AgCuAuI2Br2 (Ama2)

This crystal was built from AgCu2I4 (I-4; itself a constructed crystal) by replacing 50% of the Cu by Au in an ordered pattern, then making a 1 + 1 superlattice of I and Br (010) planes ({001} on the underlying tetragonal axes), then rearranging the Cu and Ag atoms into a pattern of space group Ama2.

We optimised the atoms and lattice with plane-wave r2SCAN in VASP, keeping the symmetry. For comparison we relaxed it with PBEsol (GPAW).

Computing times, on virtual CPUs of a shared AMD EPYC server
Method | k-points | One run
r2SCAN (VASP) | 4×4×4 | not given
r2SCAN (GPAW) | 4×4×4 | 5.4 min on 8 CPUs
PBEsol (GPAW) | 4×4×4 | 2.4 min on 6 CPUs
r2SCAN-L (VASP) | 4×4×4 | not given
One run is the wall time to compute the 14-atom cell from scratch, at fixed geometry with those k-points, plus any analysis of its bands, orbitals and charges, which differs between methods.

The formation energy's elemental references include the Br2 molecule and the I2 molecule. The density of states is a broadened average over interpolated bands, and can be 20% or more from the value at the Fermi level itself. In r2SCAN another ordering, of space group C2, lies 13 meV/atom lower.

The crystal is orthorhombic (Ama2). Its primitive cell in fractional coordinates:
a, b, c = 7.529, 7.529, 8.199 Å; α, β, γ = 90°, 90°, 110.83°
Cu 0.4994 0.5006 0
Cu 0.4994 0.5006 0.5
Ag 0.0068 0.9932 0.5
Ag 0.0068 0.9932 0
Au 0.5029 0.0044 0.75
Au 0.9956 0.4971 0.25
Br 0.6114 0.3929 0.25
Br 0.1204 0.8393 0.75
Br 0.6071 0.3886 0.75
Br 0.1607 0.8796 0.25
I 0.6136 0.8666 0.0203
I 0.1334 0.3864 0.5203
I 0.1334 0.3864 0.9797
I 0.6136 0.8666 0.4797

Property | Method and value
Formation energy (eV/atom) | r2SCAN gives −0.319, PBEsol gives −0.266
Volume per atom (Å³) | r2SCAN gives 31.02, PBEsol gives 29.77
Density of states within 0.4 eV of E_F (states/eV per atom) | r2SCAN gives 0.76, PBEsol gives 0.71

It has no band gap in r2SCAN. The tight-binding model GFN1-xTB disagrees on the density of states within 0.4 eV of E_F, giving 1.54 states/eV per atom. The hybrid HSE06 in the program VASP has no result, as it failed a test of convergence. The machine-learned potential PET-OMat-S has no result, as it relaxes the crystal to another structure.